Relaxed structures from a DFT study of the Σ33 (441)[1-10] symmetric tilt grain boundary in fcc Ir

They can include metastable forms and reference structures, such as a clean host or a free molecule. Learned potentials proposed many of the starting structures, and made any amorphous part.

One form of the boundary (Ir82), relaxed in r2SCAN:
82
Lattice="2.7188 0 0 0 15.6184 0 0 0 28.0971" pbc="T T T"
Ir 1.359 0 0.137
Ir 0 5.929 0.43
Ir 1.359 11.811 0.868
Ir 0 2.157 1.059
Ir 1.359 8.027 1.492
Ir 0 13.947 1.876
Ir 1.359 4.3 2.068
Ir 0 10.124 2.538
Ir 1.359 0.474 2.729
Ir 0 6.367 3.154
Ir 1.359 12.272 3.511
Ir 0 2.614 3.669
Ir 1.359 8.459 4.196
Ir 1.359 4.742 4.837
Ir 0 0.211 4.972
Ir 0 10.557 5.222
Ir 0 13.344 5.495
Ir 1.359 2.278 5.92
Ir 0 6.858 5.866
Ir 0 4.327 7.161
Ir 1.359 8.913 7.161
Ir 1.359 11.766 7.161
Ir 1.359 15.139 7.161
Ir 1.359 2.278 8.402
Ir 0 6.858 8.456
Ir 0 13.344 8.827
Ir 0 10.557 9.1
Ir 0 0.211 9.35
Ir 1.359 4.742 9.485
Ir 1.359 8.459 10.126
Ir 0 2.614 10.653
Ir 1.359 12.272 10.81
Ir 0 6.367 11.168
Ir 1.359 0.474 11.593
Ir 0 10.124 11.783
Ir 1.359 4.3 12.254
Ir 0 13.947 12.446
Ir 1.359 8.027 12.83
Ir 0 2.157 13.262
Ir 1.359 11.811 13.454
Ir 0 5.929 13.892
Ir 1.359 0 14.185
Ir 0 9.689 14.478
Ir 1.359 3.808 14.917
Ir 0 13.461 15.108
Ir 1.359 7.592 15.541
Ir 0 1.672 15.924
Ir 1.359 11.318 16.116
Ir 0 5.494 16.587
Ir 1.359 15.144 16.778
Ir 0 9.251 17.202
Ir 1.359 3.347 17.56
Ir 0 13.004 17.718
Ir 1.359 7.159 18.244
Ir 1.359 10.876 18.885
Ir 0 15.407 19.02
Ir 0 5.061 19.271
Ir 0 2.275 19.544
Ir 0 8.761 19.915
Ir 1.359 13.34 19.968
Ir 1.359 0.479 21.209
Ir 1.359 3.852 21.209
Ir 1.359 6.705 21.209
Ir 0 11.291 21.209
Ir 0 8.761 22.504
Ir 1.359 13.34 22.451
Ir 0 2.275 22.875
Ir 0 5.061 23.148
Ir 0 15.407 23.399
Ir 1.359 10.876 23.534
Ir 1.359 7.159 24.175
Ir 0 13.004 24.701
Ir 1.359 3.347 24.859
Ir 0 9.251 25.216
Ir 1.359 15.144 25.641
Ir 0 5.494 25.832
Ir 1.359 11.318 26.302
Ir 0 1.672 26.495
Ir 1.359 7.592 26.878
Ir 0 13.461 27.311
Ir 1.359 3.808 27.502
Ir 0 9.689 27.941

One form of the boundary (Ir80), relaxed in r2SCAN:
80
Lattice="2.7188 0 0 0 15.6184 0 0 0 27.3957" pbc="T T T"
Ir 0 5.883 0.358
Ir 1.359 11.806 0.857
Ir 0 2.14 0.954
Ir 1.359 7.995 1.461
Ir 0 13.924 1.819
Ir 1.359 4.25 2.012
Ir 0 10.113 2.536
Ir 1.359 0.474 2.572
Ir 0 6.334 3.069
Ir 1.359 12.246 3.52
Ir 0 2.567 3.637
Ir 1.359 8.456 4.174
Ir 1.359 4.644 4.736
Ir 0 0.101 4.766
Ir 0 10.557 5.25
Ir 0 13.251 5.563
Ir 0 6.737 5.706
Ir 1.359 2.134 5.937
Ir 1.359 8.824 6.931
Ir 0 4.144 7.049
Ir 1.359 15.133 6.99
Ir 1.359 12.632 7.737
Ir 0 1.501 8.098
Ir 0 6.787 8.221
Ir 0 10.543 8.622
Ir 1.359 4.729 9.239
Ir 0 14.496 9.302
Ir 1.359 8.471 9.752
Ir 0 2.677 10.273
Ir 1.359 12.282 10.338
Ir 0 6.39 10.882
Ir 1.359 0.476 11.017
Ir 0 10.171 11.352
Ir 1.359 4.298 11.898
Ir 0 13.952 11.988
Ir 1.359 8.059 12.462
Ir 0 2.146 12.839
Ir 1.359 11.831 13.031
Ir 0 5.947 13.568
Ir 1.359 0.005 13.693
Ir 0 9.736 14.055
Ir 1.359 3.813 14.555
Ir 0 13.479 14.652
Ir 1.359 7.624 15.159
Ir 0 1.694 15.516
Ir 1.359 11.368 15.71
Ir 0 5.505 16.234
Ir 1.359 15.145 16.27
Ir 0 9.285 16.767
Ir 1.359 3.372 17.218
Ir 0 13.051 17.335
Ir 1.359 7.162 17.872
Ir 1.359 10.974 18.434
Ir 0 15.517 18.464
Ir 0 5.061 18.948
Ir 0 2.367 19.261
Ir 0 8.881 19.404
Ir 1.359 13.485 19.635
Ir 1.359 6.795 20.629
Ir 1.359 0.486 20.688
Ir 0 11.474 20.747
Ir 1.359 2.986 21.434
Ir 0 14.118 21.796
Ir 0 8.831 21.919
Ir 0 5.076 22.32
Ir 1.359 10.889 22.937
Ir 0 1.122 23
Ir 1.359 7.147 23.45
Ir 1.359 3.337 24.036
Ir 0 12.941 23.97
Ir 0 9.228 24.58
Ir 1.359 15.143 24.715
Ir 0 5.447 25.05
Ir 1.359 11.32 25.596
Ir 0 1.667 25.686
Ir 1.359 7.56 26.16
Ir 0 13.473 26.537
Ir 1.359 3.787 26.729
Ir 0 9.671 27.266
Ir 1.359 15.613 27.391

One form of the boundary (Ir78), relaxed in r2SCAN:
78
Lattice="2.7188 0 0 0 15.6184 0 0 0 26.7984" pbc="T T T"
Ir 1.359 15.392 0.166
Ir 0 5.683 0.457
Ir 1.359 11.584 0.917
Ir 0 1.895 1.129
Ir 1.359 7.809 1.513
Ir 0 13.724 1.897
Ir 1.359 4.034 2.109
Ir 0 9.936 2.569
Ir 1.359 0.227 2.86
Ir 0 6.167 3.124
Ir 1.359 12.047 3.594
Ir 0 2.351 3.752
Ir 1.359 8.254 4.211
Ir 0 14.193 4.549
Ir 1.359 4.494 4.734
Ir 0 10.367 5.249
Ir 0 6.632 5.89
Ir 1.359 2.107 6.016
Ir 1.359 12.465 6.278
Ir 1.359 15.245 6.542
Ir 1.359 8.759 6.915
Ir 0 4.169 6.971
Ir 0 1.42 8.213
Ir 1.359 6.223 8.213
Ir 0 10.811 8.213
Ir 0 13.674 8.213
Ir 0 4.169 9.454
Ir 1.359 8.759 9.511
Ir 1.359 15.245 9.883
Ir 1.359 12.465 10.147
Ir 1.359 2.107 10.41
Ir 0 6.632 10.535
Ir 0 10.367 11.176
Ir 1.359 4.494 11.691
Ir 0 14.193 11.876
Ir 1.359 8.254 12.214
Ir 0 2.351 12.673
Ir 1.359 12.047 12.831
Ir 0 6.167 13.301
Ir 1.359 0.227 13.565
Ir 0 9.936 13.857
Ir 1.359 4.034 14.316
Ir 0 13.724 14.529
Ir 1.359 7.809 14.912
Ir 0 1.895 15.296
Ir 1.359 11.584 15.508
Ir 0 5.683 15.968
Ir 1.359 15.392 16.26
Ir 0 9.451 16.524
Ir 1.359 3.571 16.993
Ir 0 13.267 17.151
Ir 1.359 7.364 17.61
Ir 0 1.425 17.949
Ir 1.359 11.125 18.133
Ir 0 5.252 18.649
Ir 0 8.986 19.289
Ir 1.359 13.511 19.415
Ir 1.359 3.153 19.678
Ir 1.359 0.373 19.941
Ir 1.359 6.86 20.314
Ir 0 11.449 20.37
Ir 0 1.944 21.612
Ir 0 4.807 21.612
Ir 1.359 9.396 21.612
Ir 0 14.198 21.612
Ir 1.359 6.86 22.91
Ir 0 11.449 22.853
Ir 1.359 0.373 23.282
Ir 1.359 3.153 23.546
Ir 1.359 13.511 23.809
Ir 0 8.986 23.934
Ir 0 5.252 24.575
Ir 1.359 11.125 25.09
Ir 0 1.425 25.275
Ir 1.359 7.364 25.613
Ir 0 13.267 26.072
Ir 1.359 3.571 26.231
Ir 0 9.451 26.7

One form of the boundary (Ir78), relaxed in r2SCAN:
78
Lattice="2.7188 0 0 0 15.6184 0 0 0 26.7818" pbc="T T T"
Ir 0.68 1.026 0.242
Ir 2.039 6.937 0.605
Ir 0.68 12.857 0.888
Ir 2.039 3.162 1.29
Ir 0.68 9.086 1.532
Ir 2.039 14.962 1.889
Ir 0.68 5.286 2.309
Ir 2.039 11.226 2.52
Ir 0.68 1.461 2.863
Ir 2.039 7.456 3.253
Ir 0.68 13.353 3.586
Ir 0.68 9.592 4.195
Ir 2.039 5.143 4.629
Ir 2.039 15.423 4.665
Ir 2.039 2.594 4.756
Ir 2.039 11.713 5.186
Ir 0.68 7.276 5.646
Ir 0.68 13.799 6.437
Ir 2.039 9.388 6.503
Ir 0.68 1.221 6.573
Ir 0.68 3.856 6.693
Ir 2.039 6.055 7.513
Ir 2.039 11.789 7.742
Ir 2.039 15.452 8.296
Ir 0.68 9.624 8.72
Ir 2.039 3.747 8.96
Ir 0.68 13.368 9.365
Ir 2.039 7.47 9.608
Ir 0.68 1.58 9.868
Ir 2.039 11.263 10.387
Ir 0.68 5.36 10.613
Ir 2.039 15.079 10.938
Ir 0.68 9.123 11.317
Ir 2.039 3.206 11.582
Ir 0.68 12.934 12.007
Ir 2.039 7.021 12.287
Ir 0.68 1.099 12.614
Ir 2.039 10.795 13.042
Ir 0.68 4.883 13.256
Ir 2.039 14.592 13.633
Ir 0.68 8.681 13.996
Ir 2.039 2.761 14.279
Ir 0.68 12.456 14.681
Ir 2.039 6.533 14.922
Ir 0.68 0.657 15.279
Ir 2.039 10.332 15.7
Ir 0.68 4.392 15.911
Ir 2.039 14.157 16.254
Ir 0.68 8.162 16.644
Ir 2.039 2.266 16.977
Ir 2.039 6.026 17.586
Ir 0.68 10.476 18.02
Ir 0.68 0.195 18.056
Ir 0.68 13.025 18.147
Ir 0.68 3.905 18.577
Ir 2.039 8.343 19.037
Ir 2.039 1.819 19.828
Ir 0.68 6.23 19.894
Ir 2.039 14.397 19.964
Ir 2.039 11.762 20.084
Ir 0.68 9.563 20.903
Ir 0.68 3.829 21.133
Ir 0.68 0.166 21.687
Ir 2.039 5.994 22.111
Ir 0.68 11.872 22.351
Ir 2.039 2.251 22.756
Ir 0.68 8.148 22.999
Ir 2.039 14.038 23.259
Ir 0.68 4.355 23.778
Ir 2.039 10.259 24.004
Ir 0.68 0.539 24.328
Ir 2.039 6.495 24.708
Ir 0.68 12.412 24.973
Ir 2.039 2.685 25.398
Ir 0.68 8.598 25.678
Ir 2.039 14.52 26.005
Ir 0.68 4.824 26.433
Ir 2.039 10.735 26.647

The cleaved cell (Ir82), relaxed in r2SCAN:
82
Lattice="2.7188 0 0 0 15.6184 0 0 0 41.0971" pbc="T T F"
Ir 1.361 8.434 7.075
Ir 0.002 2.583 7.46
Ir 1.361 12.276 7.694
Ir 0.002 6.402 8.012
Ir 1.361 0.519 8.314
Ir 0.002 10.171 8.518
Ir 1.361 4.316 8.91
Ir 0.002 14.003 9.142
Ir 1.361 8.041 9.653
Ir 0.002 2.142 10
Ir 1.361 11.808 10.247
Ir 0.002 5.901 10.661
Ir 1.361 15.6 10.932
Ir 0.002 9.686 11.263
Ir 1.361 3.8 11.643
Ir 0.002 13.483 11.858
Ir 1.361 7.591 12.302
Ir 0.002 1.683 12.64
Ir 1.361 11.348 12.876
Ir 0.002 5.497 13.334
Ir 1.361 15.161 13.519
Ir 0.002 9.256 13.958
Ir 1.361 3.344 14.291
Ir 0.002 13.022 14.475
Ir 1.361 7.154 15.009
Ir 1.361 10.878 15.653
Ir 0.002 15.411 15.766
Ir 0.002 5.064 16.019
Ir 0.002 2.281 16.281
Ir 0.002 8.764 16.666
Ir 1.361 13.344 16.724
Ir 1.361 0.485 17.954
Ir 1.361 3.852 17.954
Ir 1.361 6.709 17.974
Ir 0.002 11.296 17.974
Ir 1.361 13.349 19.21
Ir 0.002 8.776 19.261
Ir 0.002 2.275 19.618
Ir 0.002 5.057 19.896
Ir 0.002 15.413 20.149
Ir 1.361 10.885 20.297
Ir 1.361 7.161 20.918
Ir 0.002 13.01 21.46
Ir 1.361 3.338 21.605
Ir 0.002 9.254 21.979
Ir 1.361 15.148 22.39
Ir 0.002 5.488 22.575
Ir 1.361 11.327 23.067
Ir 0.002 1.677 23.255
Ir 1.361 7.582 23.615
Ir 0.002 13.464 24.071
Ir 1.361 3.812 24.253
Ir 0.002 9.693 24.689
Ir 1.361 0.003 24.979
Ir 0.002 5.931 25.278
Ir 1.361 11.817 25.75
Ir 0.002 2.159 25.91
Ir 1.361 8.032 26.32
Ir 0.002 13.946 26.733
Ir 1.361 4.278 26.926
Ir 0.002 10.14 27.386
Ir 1.361 0.47 27.557
Ir 0.002 6.385 27.978
Ir 1.361 12.321 28.445
Ir 0.002 2.58 28.574
Ir 1.361 8.475 29.018
Ir 1.361 4.687 29.596
Ir 0.002 0.156 29.768
Ir 0.002 10.609 30.06
Ir 0.002 13.256 30.586
Ir 0.002 6.745 30.697
Ir 1.361 2.161 30.904
Ir 1.361 8.828 31.655
Ir 0.002 4.277 31.857
Ir 1.361 15.237 31.942
Ir 1.361 11.479 32.315
Ir 0.002 13.441 33.311
Ir 0.002 7.201 33.36
Ir 1.361 2.514 33.476
Ir 0.002 9.741 33.718
Ir 1.361 5.117 33.913
Ir 0.002 0.424 34.022

The cleaved cell (Ir82), relaxed in r2SCAN:
82
Lattice="2.7188 0 0 0 15.6184 0 0 0 41.0971" pbc="T T F"
Ir 0.002 4.348 6.741
Ir 1.361 11.765 6.682
Ir 1.361 8.951 6.959
Ir 1.361 2.29 7.642
Ir 0.002 6.85 7.752
Ir 0.002 13.42 8.152
Ir 0.002 10.571 8.548
Ir 0.002 0.184 8.568
Ir 1.361 4.762 8.929
Ir 1.361 8.459 9.545
Ir 0.002 2.611 9.935
Ir 1.361 12.332 10.184
Ir 0.002 6.378 10.563
Ir 1.361 0.45 10.844
Ir 0.002 10.166 11.175
Ir 1.361 4.264 11.58
Ir 0.002 13.97 11.813
Ir 1.361 8.051 12.204
Ir 0.002 2.133 12.553
Ir 1.361 11.825 12.82
Ir 0.002 5.929 13.227
Ir 1.361 0.011 13.506
Ir 0.002 9.691 13.866
Ir 1.361 3.797 14.246
Ir 0.002 13.474 14.47
Ir 1.361 7.584 14.911
Ir 0.002 1.679 15.246
Ir 1.361 11.326 15.487
Ir 0.002 5.479 15.919
Ir 1.361 15.162 16.115
Ir 0.002 9.245 16.566
Ir 1.361 3.336 16.901
Ir 0.002 13.015 17.075
Ir 1.361 7.142 17.605
Ir 1.361 10.878 18.241
Ir 0.002 15.412 18.365
Ir 0.002 5.05 18.625
Ir 0.002 2.28 18.893
Ir 0.002 8.758 19.272
Ir 1.361 13.347 19.32
Ir 1.361 6.697 20.547
Ir 1.361 0.49 20.553
Ir 1.361 3.85 20.568
Ir 0.002 11.282 20.561
Ir 1.361 13.329 21.799
Ir 0.002 8.751 21.86
Ir 0.002 2.277 22.235
Ir 0.002 5.064 22.506
Ir 0.002 15.401 22.73
Ir 1.361 10.868 22.891
Ir 1.361 7.153 23.552
Ir 0.002 13.013 24.044
Ir 1.361 3.352 24.222
Ir 0.002 9.243 24.571
Ir 1.361 15.168 24.976
Ir 0.002 5.483 25.2
Ir 1.361 11.318 25.639
Ir 0.002 1.676 25.862
Ir 1.361 7.587 26.243
Ir 0.002 13.476 26.647
Ir 1.361 3.809 26.881
Ir 0.002 9.7 27.303
Ir 1.361 0.023 27.577
Ir 0.002 5.939 27.925
Ir 1.361 11.837 28.293
Ir 0.002 2.147 28.549
Ir 1.361 8.04 28.944
Ir 0.002 13.952 29.302
Ir 1.361 4.27 29.542
Ir 0.002 10.146 29.951
Ir 1.361 0.445 30.191
Ir 0.002 6.362 30.596
Ir 1.361 12.341 30.962
Ir 0.002 2.64 31.176
Ir 1.361 8.534 31.721
Ir 1.361 4.685 32.327
Ir 0.002 0.207 32.416
Ir 0.002 10.668 32.523
Ir 0.002 13.235 33.122
Ir 0.002 6.77 33.152
Ir 1.361 2.215 33.395
Ir 1.361 14.991 34.415
